Relaxed structures from a DFT study of S at the coincidence interface of Cu(111) with N-terminated WC-type TaN(0001)

They can include metastable forms and reference structures, such as a clean host or a free molecule. Learned potentials proposed many of the starting structures, and made any amorphous part.

A periodic cell (Cu83N36STa27), relaxed in r2SCAN with the first 30 atoms held:
147
Lattice="7.5849 4.3791 0 -7.5849 4.3791 0 0 0 23.9352" pbc="T T T"
Ta 0.839 1.458 19.832
Ta -1.682 2.921 19.832
Ta 3.375 2.921 19.832
Ta -4.218 4.385 19.832
Ta 0.839 4.386 19.832
Ta 5.896 4.386 19.832
Ta -1.69 5.837 19.832
Ta 3.367 5.837 19.832
Ta 0.846 7.3 19.832
N -3.373 2.922 20.979
N 1.684 2.921 20.979
N -0.844 7.301 20.979
N -0.844 1.462 21.097
N -5.901 4.381 21.088
N -0.844 4.381 21.088
N 4.212 4.381 21.088
N -3.372 5.841 21.097
N 1.684 5.841 21.097
Cu 0.449 0.778 22.65
Cu -0.899 2.923 22.65
Cu 4.158 2.923 22.65
Cu -4.611 5.063 22.65
Cu 0.446 5.063 22.65
Cu 5.502 5.063 22.65
Cu -2.079 5.157 22.65
Cu 2.977 5.157 22.65
Cu 1.63 7.302 22.65
Cu -3.373 2.922 22.855
Cu 1.684 2.921 22.855
Cu -0.844 7.301 22.855
Cu -2.101 2.169 0.838
Cu 0.4 2.195 0.838
Cu 2.956 2.169 0.837
Cu -5.9 4.379 0.771
Cu -3.354 4.397 0.837
Cu -0.842 4.379 0.773
Cu 1.701 4.396 0.837
Cu 4.213 4.38 0.772
Cu 6.758 4.396 0.838
Cu 0.427 6.548 0.839
Cu -2.128 6.573 0.839
Cu 2.929 6.574 0.839
Cu -0.838 1.463 2.9
Cu 1.686 1.455 2.879
Cu -4.633 3.657 2.873
Cu -2.095 3.65 2.88
Cu 0.424 3.656 2.879
Cu 2.961 3.651 2.877
Cu 5.48 3.656 2.874
Cu -3.367 5.841 2.901
Cu -0.84 5.833 2.882
Cu 1.69 5.84 2.9
Cu 4.214 5.833 2.882
Cu 0.432 8.031 2.881
Cu 0.434 0.732 4.947
Cu -3.364 2.923 4.943
Cu -0.829 2.922 4.947
Cu 1.704 2.92 4.945
Cu 4.232 2.923 4.943
Cu -4.622 5.111 4.943
Cu -2.099 5.113 4.941
Cu 2.963 5.11 4.947
Cu 5.489 5.112 4.942
Cu -0.831 7.305 4.942
Cu 1.702 7.303 4.939
Cu 0.435 5.114 4.95
Cu -2.107 2.187 7.004
Cu 0.436 2.166 6.995
Cu 2.996 2.181 7.005
Cu -5.877 4.378 6.988
Cu -3.357 4.38 7.018
Cu -0.856 4.397 6.969
Cu 1.712 4.395 7.003
Cu 4.233 4.377 6.989
Cu 6.751 4.397 7.016
Cu -2.085 6.567 7.016
Cu 0.441 6.591 7.005
Cu 2.953 6.559 7.015
S 0.517 3.558 8.99
Cu 1.753 1.391 9.07
Cu -4.633 3.642 9.059
Cu -2.089 3.675 9.079
Cu 3.033 3.677 9.072
Cu 5.482 3.654 9.063
Cu -3.341 5.841 9.134
Cu -0.817 5.836 9.068
Cu 4.242 5.833 9.067
Cu 1.709 5.868 9.149
Cu 0.438 8.05 9.065
Cu -0.842 1.454 9.152
Cu -3.39 2.934 10.992
Cu 1.597 2.974 10.962
Cu -0.85 7.305 10.991
Cu 0.431 0.771 11.217
Cu 4.124 2.925 11.202
Cu -4.625 5.085 11.199
Cu 5.496 5.057 11.193
Cu -2.098 5.17 11.204
Cu 2.977 5.176 11.215
Cu 1.633 7.313 11.193
Cu -0.977 2.91 11.275
Cu 0.416 5.138 11.259
N 4.214 4.382 12.75
N -0.844 1.463 12.768
N 1.682 2.918 12.841
N -5.899 4.382 12.75
N -0.848 4.384 12.75
N -3.371 5.849 12.752
N 1.688 5.841 12.767
N -3.37 2.922 12.871
N -0.846 7.305 12.868
Ta 0.841 1.458 14.015
Ta -1.685 2.922 14.027
Ta 3.372 2.925 14.012
Ta -4.217 4.387 14.015
Ta 0.84 4.383 14.017
Ta 5.894 4.386 14.018
Ta -1.689 5.838 14.018
Ta 3.37 5.838 14.019
Ta 0.846 7.3 14.017
N -0.844 1.462 15.508
N -3.373 2.922 15.512
N 1.685 2.922 15.504
N -5.9 4.381 15.503
N -0.845 4.382 15.505
N 4.212 4.381 15.505
N -3.373 5.842 15.503
N 1.683 5.841 15.507
N -0.844 7.301 15.511
Ta 0.842 1.462 16.923
Ta -1.688 2.922 16.927
Ta 3.369 2.922 16.922
Ta -4.215 4.382 16.924
Ta 0.841 4.382 16.923
Ta 5.898 4.381 16.925
Ta -1.687 5.842 16.924
Ta 3.369 5.841 16.925
Ta 0.841 7.301 16.924
N -0.844 1.462 18.344
N -3.373 2.922 18.338
N 1.684 2.922 18.337
N -5.901 4.382 18.343
N -0.844 4.382 18.343
N 4.212 4.381 18.343
N -3.373 5.842 18.344
N 1.684 5.841 18.344
N -0.845 7.301 18.338

A periodic cell (Cu83N36STa27), relaxed in r2SCAN with the first 30 atoms held:
147
Lattice="7.5849 4.3791 0 -7.5849 4.3791 0 0 0 23.9352" pbc="T T T"
Ta 0.839 1.458 19.832
Ta -1.682 2.921 19.832
Ta 3.375 2.921 19.832
Ta -4.218 4.385 19.832
Ta 0.839 4.386 19.832
Ta 5.896 4.386 19.832
Ta -1.69 5.837 19.832
Ta 3.367 5.837 19.832
Ta 0.846 7.3 19.832
N -3.373 2.922 20.979
N 1.684 2.921 20.979
N -0.844 7.301 20.979
N -0.844 1.462 21.097
N -5.901 4.381 21.088
N -0.844 4.381 21.088
N 4.212 4.381 21.088
N -3.372 5.841 21.097
N 1.684 5.841 21.097
Cu 0.449 0.778 22.65
Cu -0.899 2.923 22.65
Cu 4.158 2.923 22.65
Cu -4.611 5.063 22.65
Cu 0.446 5.063 22.65
Cu 5.502 5.063 22.65
Cu -2.079 5.157 22.65
Cu 2.977 5.157 22.65
Cu 1.63 7.302 22.65
Cu -3.373 2.922 22.855
Cu 1.684 2.921 22.855
Cu -0.844 7.301 22.855
Cu -2.103 2.17 0.836
Cu 0.398 2.196 0.836
Cu 2.954 2.169 0.835
Cu -5.902 4.381 0.77
Cu -3.357 4.397 0.835
Cu -0.845 4.38 0.77
Cu 1.699 4.397 0.835
Cu 4.212 4.381 0.77
Cu 6.756 4.397 0.836
Cu 0.425 6.55 0.835
Cu -2.13 6.576 0.835
Cu 2.927 6.576 0.836
Cu -0.843 1.463 2.894
Cu 1.683 1.457 2.876
Cu -4.641 3.659 2.871
Cu -2.101 3.652 2.877
Cu 0.419 3.657 2.877
Cu 2.959 3.654 2.871
Cu 5.477 3.657 2.877
Cu -3.371 5.842 2.891
Cu -0.846 5.831 2.871
Cu 1.686 5.842 2.891
Cu 4.211 5.835 2.877
Cu 0.428 8.031 2.877
Cu 0.429 0.734 4.937
Cu -3.375 2.929 4.93
Cu -0.836 2.929 4.937
Cu 1.702 2.931 4.93
Cu 4.22 2.923 4.939
Cu -4.626 5.116 4.939
Cu -2.104 5.116 4.939
Cu 0.427 5.119 4.939
Cu 2.952 5.113 4.94
Cu 5.481 5.114 4.938
Cu -0.836 7.293 4.931
Cu 1.694 7.303 4.939
Cu -2.109 2.203 6.968
Cu 0.441 2.2 6.966
Cu 2.962 2.195 7.007
Cu -5.889 4.385 6.983
Cu -3.367 4.389 7.007
Cu -0.837 4.388 6.983
Cu 1.684 4.391 7.007
Cu 4.217 4.381 6.983
Cu 6.745 4.374 6.967
Cu -2.105 6.569 7.007
Cu 0.436 6.579 7.008
Cu 2.953 6.564 7.008
Cu 1.732 1.452 9.052
Cu -4.651 3.646 9.057
Cu 5.45 3.623 9.052
Cu -2.112 3.693 9.053
Cu 0.418 3.666 9.051
Cu 2.957 3.674 9.058
Cu -3.366 5.843 9.128
Cu -0.823 5.828 9.057
Cu 1.689 5.844 9.133
Cu 4.209 5.829 9.051
Cu 0.44 8.034 9.052
S -0.842 1.454 9.4
Cu -3.396 2.938 10.994
Cu 1.712 2.938 10.994
Cu -0.841 7.27 10.994
Cu 0.49 0.769 11.242
Cu 4.169 2.911 11.191
Cu -0.904 2.96 11.241
Cu 5.476 5.035 11.243
Cu -4.603 5.078 11.19
Cu 0.46 5.064 11.194
Cu -2.09 5.154 11.191
Cu 2.974 5.168 11.194
Cu 1.627 7.293 11.195
N -0.844 1.463 12.783
N -5.901 4.378 12.752
N -0.839 4.385 12.752
N 4.209 4.386 12.752
N -3.372 5.842 12.755
N 1.684 5.842 12.759
N -3.37 2.92 12.867
N 1.683 2.921 12.867
N -0.844 7.305 12.867
Ta 0.841 1.46 14.027
Ta -1.683 2.922 14.026
Ta 3.377 2.923 14.014
Ta -4.217 4.386 14.014
Ta 0.842 4.385 14.018
Ta 5.898 4.383 14.026
Ta -1.689 5.836 14.014
Ta 3.367 5.839 14.017
Ta 0.846 7.3 14.017
N -0.844 1.462 15.511
N -3.371 2.922 15.512
N 1.685 2.922 15.512
N -5.9 4.382 15.506
N -0.845 4.382 15.506
N 4.213 4.381 15.506
N -3.372 5.841 15.504
N 1.684 5.841 15.506
N -0.843 7.301 15.512
Ta 0.842 1.462 16.927
Ta -1.687 2.922 16.927
Ta 3.37 2.922 16.924
Ta -4.215 4.381 16.924
Ta 0.842 4.381 16.925
Ta 5.898 4.381 16.927
Ta -1.686 5.842 16.924
Ta 3.37 5.841 16.925
Ta 0.842 7.301 16.925
N -0.844 1.462 18.346
N -3.373 2.922 18.338
N 1.685 2.922 18.338
N -5.9 4.381 18.344
N -0.844 4.382 18.343
N 4.212 4.381 18.343
N -3.372 5.841 18.344
N 1.684 5.841 18.345
N -0.844 7.3 18.338

A periodic cell (Cu83N36STa27), relaxed in r2SCAN with the first 30 atoms held:
147
Lattice="7.5849 4.3791 0 -7.5849 4.3791 0 0 0 23.9352" pbc="T T T"
Ta 0.839 1.458 19.832
Ta -1.682 2.921 19.832
Ta 3.375 2.921 19.832
Ta -4.218 4.385 19.832
Ta 0.839 4.386 19.832
Ta 5.896 4.386 19.832
Ta -1.69 5.837 19.832
Ta 3.367 5.837 19.832
Ta 0.846 7.3 19.832
N -3.373 2.922 20.979
N 1.684 2.921 20.979
N -0.844 7.301 20.979
N -0.844 1.462 21.097
N -5.901 4.381 21.088
N -0.844 4.381 21.088
N 4.212 4.381 21.088
N -3.372 5.841 21.097
N 1.684 5.841 21.097
Cu 0.449 0.778 22.65
Cu -0.899 2.923 22.65
Cu 4.158 2.923 22.65
Cu -4.611 5.063 22.65
Cu 0.446 5.063 22.65
Cu 5.502 5.063 22.65
Cu -2.079 5.157 22.65
Cu 2.977 5.157 22.65
Cu 1.63 7.302 22.65
Cu -3.373 2.922 22.855
Cu 1.684 2.921 22.855
Cu -0.844 7.301 22.855
Cu -2.102 2.169 0.837
Cu 0.398 2.196 0.839
Cu 2.954 2.17 0.839
Cu -5.901 4.381 0.771
Cu -3.357 4.397 0.838
Cu -0.844 4.38 0.772
Cu 1.698 4.396 0.839
Cu 4.212 4.38 0.772
Cu 6.755 4.396 0.839
Cu 0.425 6.549 0.839
Cu -2.13 6.576 0.839
Cu 2.926 6.575 0.838
Cu -0.845 1.462 2.902
Cu 1.68 1.455 2.881
Cu -4.64 3.658 2.878
Cu -2.101 3.652 2.877
Cu 0.417 3.657 2.881
Cu 2.955 3.652 2.88
Cu 5.472 3.655 2.881
Cu -3.373 5.842 2.901
Cu -0.846 5.833 2.881
Cu 1.683 5.841 2.901
Cu 4.208 5.834 2.878
Cu 0.426 8.032 2.88
Cu -3.369 2.922 4.936
Cu -0.838 2.923 4.947
Cu 1.687 2.923 4.946
Cu -4.636 5.116 4.948
Cu -2.106 5.11 4.943
Cu 2.948 5.11 4.947
Cu 5.476 5.113 4.942
Cu -0.841 7.302 4.94
Cu 1.689 7.305 4.943
Cu 0.421 0.737 4.95
Cu 4.212 2.922 4.95
Cu 0.425 5.111 4.951
Cu -2.103 2.197 7.006
Cu 0.422 2.191 7.026
Cu 2.956 2.194 7.026
Cu -5.899 4.379 6.99
Cu -3.372 4.385 7.005
Cu -0.845 4.387 6.991
Cu 1.688 4.388 7.026
Cu 4.222 4.386 6.992
Cu 6.738 4.387 7.006
Cu -2.103 6.565 7.006
Cu 0.431 6.577 7.006
Cu 2.953 6.572 7.006
Cu 1.701 1.437 9.046
Cu 0.395 3.657 9.047
Cu 2.969 3.678 9.048
Cu -0.866 1.453 9.1
Cu 5.46 3.64 9.057
Cu -4.65 3.653 9.055
Cu -2.096 3.67 9.055
Cu -3.345 5.829 9.101
Cu -0.818 5.832 9.057
Cu 4.226 5.827 9.056
Cu 1.69 5.872 9.101
Cu 0.423 8.058 9.057
Cu -3.369 2.924 10.981
Cu -0.841 7.304 10.987
S 1.687 2.921 11.118
Cu 0.437 0.773 11.167
Cu -0.922 2.923 11.181
Cu 4.176 2.918 11.168
Cu -4.592 5.044 11.181
Cu 0.449 5.082 11.167
Cu 5.507 5.067 11.187
Cu -2.078 5.162 11.187
Cu 2.991 5.183 11.182
Cu 1.632 7.302 11.187
N -0.837 1.472 12.755
N 1.685 2.922 12.843
N -5.896 4.386 12.751
N -0.842 4.378 12.751
N 4.208 4.383 12.751
N -3.383 5.844 12.755
N 1.689 5.831 12.755
N -3.372 2.923 12.865
N -0.843 7.3 12.863
Ta 0.832 1.441 14.033
Ta -1.68 2.922 14.012
Ta 3.394 2.924 14.033
Ta -4.217 4.387 14.012
Ta 0.829 4.4 14.033
Ta 5.9 4.381 14.013
Ta -1.686 5.843 14.014
Ta 3.368 5.836 14.012
Ta 0.841 7.301 14.013
N -0.846 1.461 15.502
N -3.372 2.922 15.508
N 1.685 2.922 15.5
N -5.9 4.378 15.502
N -0.846 4.383 15.502
N 4.216 4.383 15.503
N -3.37 5.84 15.503
N 1.684 5.844 15.503
N -0.843 7.301 15.514
Ta 0.842 1.463 16.923
Ta -1.687 2.922 16.923
Ta 3.37 2.922 16.923
Ta -4.214 4.381 16.923
Ta 0.842 4.381 16.923
Ta 5.899 4.381 16.924
Ta -1.686 5.842 16.924
Ta 3.371 5.842 16.923
Ta 0.841 7.301 16.924
N -0.843 1.462 18.343
N -3.372 2.921 18.337
N 1.685 2.922 18.337
N -5.9 4.382 18.342
N -0.844 4.381 18.342
N 4.213 4.381 18.342
N -3.373 5.842 18.343
N 1.685 5.841 18.343
N -0.844 7.301 18.337

A periodic cell (Cu83N36STa27), relaxed in r2SCAN with the first 30 atoms held:
147
Lattice="7.5849 4.3791 0 -7.5849 4.3791 0 0 0 23.9352" pbc="T T T"
Ta 0.839 1.458 19.832
Ta -1.682 2.921 19.832
Ta 3.375 2.921 19.832
Ta -4.218 4.385 19.832
Ta 0.839 4.386 19.832
Ta 5.896 4.386 19.832
Ta -1.69 5.837 19.832
Ta 3.367 5.837 19.832
Ta 0.846 7.3 19.832
N -3.373 2.922 20.979
N 1.684 2.921 20.979
N -0.844 7.301 20.979
N -0.844 1.462 21.097
N -5.901 4.381 21.088
N -0.844 4.381 21.088
N 4.212 4.381 21.088
N -3.372 5.841 21.097
N 1.684 5.841 21.097
Cu 0.449 0.778 22.65
Cu -0.899 2.923 22.65
Cu 4.158 2.923 22.65
Cu -4.611 5.063 22.65
Cu 0.446 5.063 22.65
Cu 5.502 5.063 22.65
Cu -2.079 5.157 22.65
Cu 2.977 5.157 22.65
Cu 1.63 7.302 22.65
Cu -3.373 2.922 22.855
Cu 1.684 2.921 22.855
Cu -0.844 7.301 22.855
Cu -2.105 2.175 0.832
Cu 0.395 2.204 0.831
Cu 2.955 2.176 0.828
Cu -5.902 4.386 0.763
Cu -3.358 4.405 0.825
Cu -0.846 4.389 0.766
Cu 1.698 4.402 0.83
Cu 4.213 4.386 0.766
Cu 6.757 4.405 0.83
Cu -2.128 6.584 0.834
Cu 0.428 6.555 0.832
Cu 2.926 6.579 0.833
Cu -0.851 1.478 2.887
Cu 1.677 1.468 2.855
Cu -4.641 3.666 2.857
Cu -2.108 3.667 2.86
Cu 0.411 3.673 2.864
Cu 2.957 3.663 2.862
Cu 5.48 3.673 2.869
Cu 1.684 5.847 2.891
Cu 4.209 5.842 2.871
Cu -3.371 5.856 2.878
Cu -0.843 5.851 2.872
Cu 0.428 8.042 2.864
Cu 0.416 0.757 4.909
Cu -3.376 2.937 4.917
Cu 1.681 2.944 4.904
Cu 4.227 2.947 4.913
Cu -0.858 2.955 4.921
Cu -4.635 5.132 4.902
Cu -2.104 5.139 4.916
Cu 0.423 5.131 4.945
Cu 2.951 5.117 4.938
Cu 5.48 5.135 4.945
Cu -0.829 7.328 4.938
Cu 1.69 7.312 4.916
Cu 0.379 2.239 6.944
Cu 2.962 2.233 6.935
Cu -5.91 4.4 6.923
Cu -2.117 2.225 7.001
Cu -3.369 4.412 6.952
Cu -0.855 4.425 6.98
Cu 1.677 4.397 7.007
Cu 4.225 4.4 6.988
Cu 6.75 4.428 7.009
Cu -2.086 6.609 6.98
Cu 0.442 6.594 7.011
Cu 2.946 6.565 6.981
Cu 1.594 1.542 8.869
Cu -4.662 3.61 8.946
Cu -2.091 3.694 9.043
Cu 0.382 3.698 9.05
Cu 2.962 3.727 9.041
Cu -3.293 5.917 9
Cu 0.41 8.064 9.049
Cu -0.863 1.493 9.125
Cu 5.469 3.692 9.066
Cu -0.823 5.858 9.066
Cu 1.679 5.863 9.141
Cu 4.232 5.857 9.064
S -4.745 5.216 10.54
Cu 1.666 2.91 10.971
Cu -3.423 2.983 10.979
Cu -0.843 7.321 11
Cu 0.438 0.771 11.216
Cu -0.93 2.935 11.186
Cu 4.16 2.896 11.215
Cu 0.457 5.055 11.197
Cu 5.492 5.081 11.191
Cu -2.07 5.187 11.223
Cu 2.975 5.156 11.19
Cu 1.613 7.304 11.242
N 4.215 4.387 12.747
N -0.847 1.465 12.756
N -5.954 4.339 12.836
N -0.836 4.379 12.768
N 1.678 5.831 12.777
N -3.314 5.858 12.834
N -3.381 2.938 12.857
N 1.685 2.923 12.865
N -0.845 7.299 12.887
Ta 0.848 1.456 14.015
Ta -1.684 2.914 14.016
Ta 3.374 2.911 14.015
Ta -4.223 4.391 14.004
Ta 0.844 4.375 14.021
Ta 5.897 4.383 14.015
Ta -1.675 5.826 14.04
Ta 3.374 5.834 14.017
Ta 0.848 7.281 14.043
N -0.843 1.457 15.504
N -3.369 2.915 15.506
N 1.689 2.913 15.516
N -5.898 4.375 15.522
N -0.84 4.372 15.513
N 4.215 4.377 15.503
N -3.369 5.835 15.521
N 1.69 5.832 15.515
N -0.844 7.299 15.525
Ta 0.844 1.458 16.927
Ta -1.686 2.917 16.925
Ta 3.372 2.917 16.927
Ta -4.213 4.377 16.926
Ta 0.845 4.375 16.928
Ta 5.899 4.379 16.926
Ta -1.685 5.837 16.933
Ta 3.373 5.838 16.925
Ta 0.843 7.297 16.934
N -0.844 1.46 18.345
N -3.372 2.92 18.338
N 1.685 2.919 18.34
N -5.899 4.38 18.346
N -0.842 4.378 18.345
N 4.214 4.38 18.344
N -3.373 5.839 18.347
N 1.686 5.838 18.347
N -0.844 7.3 18.342

A periodic cell (Cu84N36STa27), relaxed in r2SCAN with the first 30 atoms held:
148
Lattice="7.5849 4.3791 0 -7.5849 4.3791 0 0 0 23.9352" pbc="T T T"
Ta 0.839 1.458 19.832
Ta -1.682 2.921 19.832
Ta 3.375 2.921 19.832
Ta -4.218 4.385 19.832
Ta 0.839 4.386 19.832
Ta 5.896 4.386 19.832
Ta -1.69 5.837 19.832
Ta 3.367 5.837 19.832
Ta 0.846 7.3 19.832
N -3.373 2.922 20.979
N 1.684 2.921 20.979
N -0.844 7.301 20.979
N -0.844 1.462 21.097
N -5.901 4.381 21.088
N -0.844 4.381 21.088
N 4.212 4.381 21.088
N -3.372 5.841 21.097
N 1.684 5.841 21.097
Cu 0.449 0.778 22.65
Cu -0.899 2.923 22.65
Cu 4.158 2.923 22.65
Cu -4.611 5.063 22.65
Cu 0.446 5.063 22.65
Cu 5.502 5.063 22.65
Cu -2.079 5.157 22.65
Cu 2.977 5.157 22.65
Cu 1.63 7.302 22.65
Cu -3.373 2.922 22.855
Cu 1.684 2.921 22.855
Cu -0.844 7.301 22.855
Cu -5.901 4.381 0.749
Cu -0.844 4.38 0.744
Cu -2.099 2.168 0.809
Cu 0.394 2.195 0.811
Cu 2.953 2.169 0.817
Cu -3.356 4.401 0.81
Cu 1.7 4.401 0.809
Cu 4.212 4.38 0.75
Cu 6.758 4.396 0.817
Cu 0.429 6.546 0.81
Cu -2.134 6.574 0.81
Cu 2.927 6.577 0.817
Cu 1.674 1.456 2.829
Cu 5.473 3.65 2.829
Cu -4.634 3.664 2.83
Cu -2.098 3.653 2.821
Cu 0.417 3.658 2.822
Cu 2.951 3.657 2.828
Cu -0.847 5.833 2.822
Cu 4.218 5.836 2.829
Cu 0.432 8.024 2.829
Cu -0.844 1.457 2.851
Cu -3.377 5.845 2.851
Cu 1.691 5.844 2.852
Cu 0.416 0.704 4.872
Cu -3.358 2.93 4.869
Cu -0.838 2.917 4.857
Cu 1.68 2.929 4.869
Cu 4.191 2.933 4.872
Cu -4.655 5.136 4.873
Cu -2.111 5.117 4.857
Cu 0.432 5.118 4.858
Cu 2.975 5.132 4.87
Cu 5.487 5.085 4.871
Cu -0.838 7.291 4.87
Cu 1.719 7.311 4.873
Cu -2.084 2.126 6.873
Cu 0.409 2.123 6.875
Cu -5.897 4.384 6.926
Cu -3.424 4.435 6.874
Cu -0.838 4.385 6.859
Cu 1.74 4.435 6.872
Cu 4.218 4.383 6.929
Cu -2.169 6.59 6.876
Cu 0.494 6.596 6.878
Cu 2.922 2.219 6.96
Cu 6.74 4.346 6.96
Cu 2.99 6.59 6.96
Cu -2.306 3.547 8.746
Cu 0.621 3.539 8.746
Cu -0.833 6.068 8.754
Cu 1.726 1.419 9.019
Cu -4.691 3.646 9.019
Cu 2.999 3.671 9.021
Cu 5.445 3.685 9.02
Cu 4.209 5.796 9.02
Cu 0.445 8.089 9.019
Cu -0.838 1.454 9.079
Cu -3.38 5.85 9.079
Cu 1.7 5.852 9.077
S -0.841 4.374 10.071
Cu 1.648 2.928 10.956
Cu -3.348 2.955 10.956
Cu -0.824 7.27 10.957
Cu 0.458 0.72 11.152
Cu 4.097 2.966 11.158
Cu 5.502 4.99 11.157
Cu -4.662 5.092 11.153
Cu 3.045 5.195 11.157
Cu 1.683 7.341 11.152
Cu -0.917 2.712 11.403
Cu 0.641 5.155 11.395
Cu -2.247 5.283 11.396
N -0.851 1.433 12.809
N -5.899 4.382 12.755
N 4.214 4.381 12.751
N 1.713 5.849 12.807
N -3.392 5.861 12.806
N -3.359 2.922 12.861
N 1.677 2.932 12.861
N -0.844 4.382 12.896
N -0.849 7.289 12.862
Ta 0.845 1.458 14.031
Ta 3.367 2.928 14.025
Ta -4.219 4.38 14.03
Ta 5.894 4.374 14.026
Ta 3.379 5.841 14.025
Ta 0.844 7.305 14.03
Ta -1.687 2.921 14.072
Ta 0.844 4.38 14.071
Ta -1.686 5.842 14.071
N -0.843 1.458 15.526
N -3.374 2.923 15.525
N 1.685 2.919 15.525
N -5.9 4.381 15.512
N 4.213 4.381 15.513
N -3.376 5.842 15.525
N 1.687 5.844 15.526
N -0.841 7.301 15.525
N -0.844 4.381 15.554
Ta 0.842 1.461 16.933
Ta -1.687 2.92 16.946
Ta 3.37 2.921 16.932
Ta -4.216 4.382 16.933
Ta 0.844 4.381 16.945
Ta 5.898 4.381 16.932
Ta -1.687 5.842 16.945
Ta 3.371 5.841 16.932
Ta 0.842 7.301 16.932
N -3.374 2.921 18.345
N 1.686 2.92 18.345
N -5.9 4.381 18.348
N 4.213 4.381 18.347
N -0.843 7.303 18.345
N -0.843 1.46 18.351
N -0.844 4.382 18.355
N -3.375 5.842 18.351
N 1.686 5.843 18.351

A slab (Cu84N36STa27), relaxed in r2SCAN with the first 30 atoms held:
148
Lattice="7.5849 4.3791 0 -7.5849 4.3791 0 0 0 35.15" pbc="T T F"
Ta 0.838 1.462 13.418
Ta -1.683 2.925 13.418
Ta 3.374 2.925 13.418
Ta -4.218 4.389 13.418
Ta 0.839 4.39 13.418
Ta 5.895 4.39 13.418
Ta -1.69 5.841 13.418
Ta 3.366 5.841 13.418
Ta 0.846 7.304 13.418
N -3.373 2.926 14.565
N 1.684 2.925 14.565
N -0.845 7.305 14.565
N -0.845 1.466 14.683
N -5.901 4.385 14.675
N -0.845 4.385 14.675
N 4.212 4.385 14.675
N -3.373 5.845 14.683
N 1.684 5.845 14.683
Cu 0.448 0.782 16.236
Cu -0.899 2.927 16.236
Cu 4.157 2.927 16.236
Cu -4.612 5.067 16.236
Cu 0.445 5.067 16.236
Cu 5.502 5.067 16.236
Cu -2.08 5.161 16.236
Cu 2.977 5.161 16.236
Cu 1.629 7.306 16.236
Cu -3.373 2.926 16.441
Cu 1.684 2.925 16.441
Cu -0.845 7.305 16.441
N -0.844 1.464 6.495
N -3.372 2.924 6.495
N 1.685 2.924 6.495
N -5.901 4.383 6.495
N -0.844 4.383 6.495
N 4.213 4.383 6.495
N -3.372 5.843 6.495
N 1.685 5.843 6.495
N -0.844 7.303 6.495
Ta 0.84 1.467 7.538
Ta -1.688 2.926 7.538
Ta 3.368 2.926 7.538
Ta -4.217 4.386 7.538
Ta 0.84 4.386 7.538
Ta 5.896 4.386 7.538
Ta -1.688 5.846 7.538
Ta 3.368 5.846 7.538
Ta 0.84 7.306 7.538
N -0.845 1.466 9.102
N -3.373 2.926 9.103
N 1.683 2.926 9.103
N -5.902 4.386 9.103
N -0.845 4.386 9.103
N 4.211 4.386 9.103
N -3.374 5.845 9.103
N 1.683 5.845 9.102
N -0.845 7.305 9.103
Ta 0.841 1.466 10.509
Ta -1.688 2.925 10.509
Ta 3.369 2.925 10.509
Ta -4.216 4.385 10.509
Ta 0.841 4.385 10.509
Ta 5.897 4.385 10.509
Ta -1.687 5.845 10.509
Ta 3.369 5.845 10.509
Ta 0.84 7.305 10.509
N -0.845 1.466 11.931
N -3.373 2.925 11.925
N 1.684 2.926 11.925
N -5.901 4.385 11.93
N -0.845 4.385 11.93
N 4.212 4.385 11.93
N -3.373 5.845 11.931
N 1.683 5.845 11.931
N -0.845 7.305 11.925
Cu -5.902 4.385 18.298
Cu -0.845 4.385 18.298
Cu 4.212 4.385 18.298
Cu -2.103 2.176 18.366
Cu 0.399 2.201 18.368
Cu 2.954 2.176 18.367
Cu -3.358 4.402 18.363
Cu 1.699 4.401 18.366
Cu 6.755 4.4 18.366
Cu -2.13 6.58 18.365
Cu 0.426 6.554 18.363
Cu 2.927 6.58 18.366
Cu -0.845 1.467 20.435
Cu 1.682 1.458 20.412
Cu -4.64 3.662 20.411
Cu -2.102 3.658 20.414
Cu 0.416 3.662 20.412
Cu 2.957 3.658 20.413
Cu 5.472 3.661 20.41
Cu -3.372 5.846 20.434
Cu -0.846 5.838 20.41
Cu 1.683 5.847 20.434
Cu 4.209 5.838 20.41
Cu 0.427 8.035 20.414
Cu 0.424 0.737 22.484
Cu -3.371 2.926 22.475
Cu -0.841 2.93 22.483
Cu 1.687 2.928 22.471
Cu 4.217 2.929 22.487
Cu -4.634 5.116 22.488
Cu -2.104 5.12 22.488
Cu 0.421 5.119 22.488
Cu 2.952 5.119 22.487
Cu 5.475 5.115 22.486
Cu -0.844 7.307 22.475
Cu 1.69 7.308 22.488
Cu -2.104 2.199 24.544
Cu 0.425 2.2 24.543
Cu 2.95 2.199 24.544
Cu -5.898 4.391 24.547
Cu -0.84 4.387 24.547
Cu 1.686 4.387 24.544
Cu 6.745 4.389 24.544
Cu -3.364 4.384 24.553
Cu 4.212 4.386 24.555
Cu -2.104 6.579 24.559
Cu 0.422 6.584 24.552
Cu 2.952 6.579 24.56
Cu -0.829 1.477 26.616
Cu 1.68 1.476 26.619
Cu 0.426 3.649 26.619
Cu -4.64 3.668 26.603
Cu -2.09 3.653 26.625
Cu 2.941 3.653 26.622
Cu 5.493 3.669 26.602
Cu -0.837 5.838 26.603
Cu 1.687 5.836 26.601
Cu -3.38 5.855 26.601
Cu 4.231 5.854 26.602
Cu 0.426 8.054 26.625
Cu -3.393 2.938 28.637
Cu 4.246 2.938 28.635
Cu -4.618 5.112 28.645
Cu -2.123 5.14 28.638
Cu 0.425 5.136 28.645
Cu 2.974 5.141 28.635
Cu 5.469 5.113 28.642
Cu -0.845 7.283 28.637
Cu 1.696 7.283 28.638
Cu 0.426 0.658 28.716
Cu -0.91 2.973 28.717
Cu 1.763 2.973 28.713
S 0.43 2.203 30.294
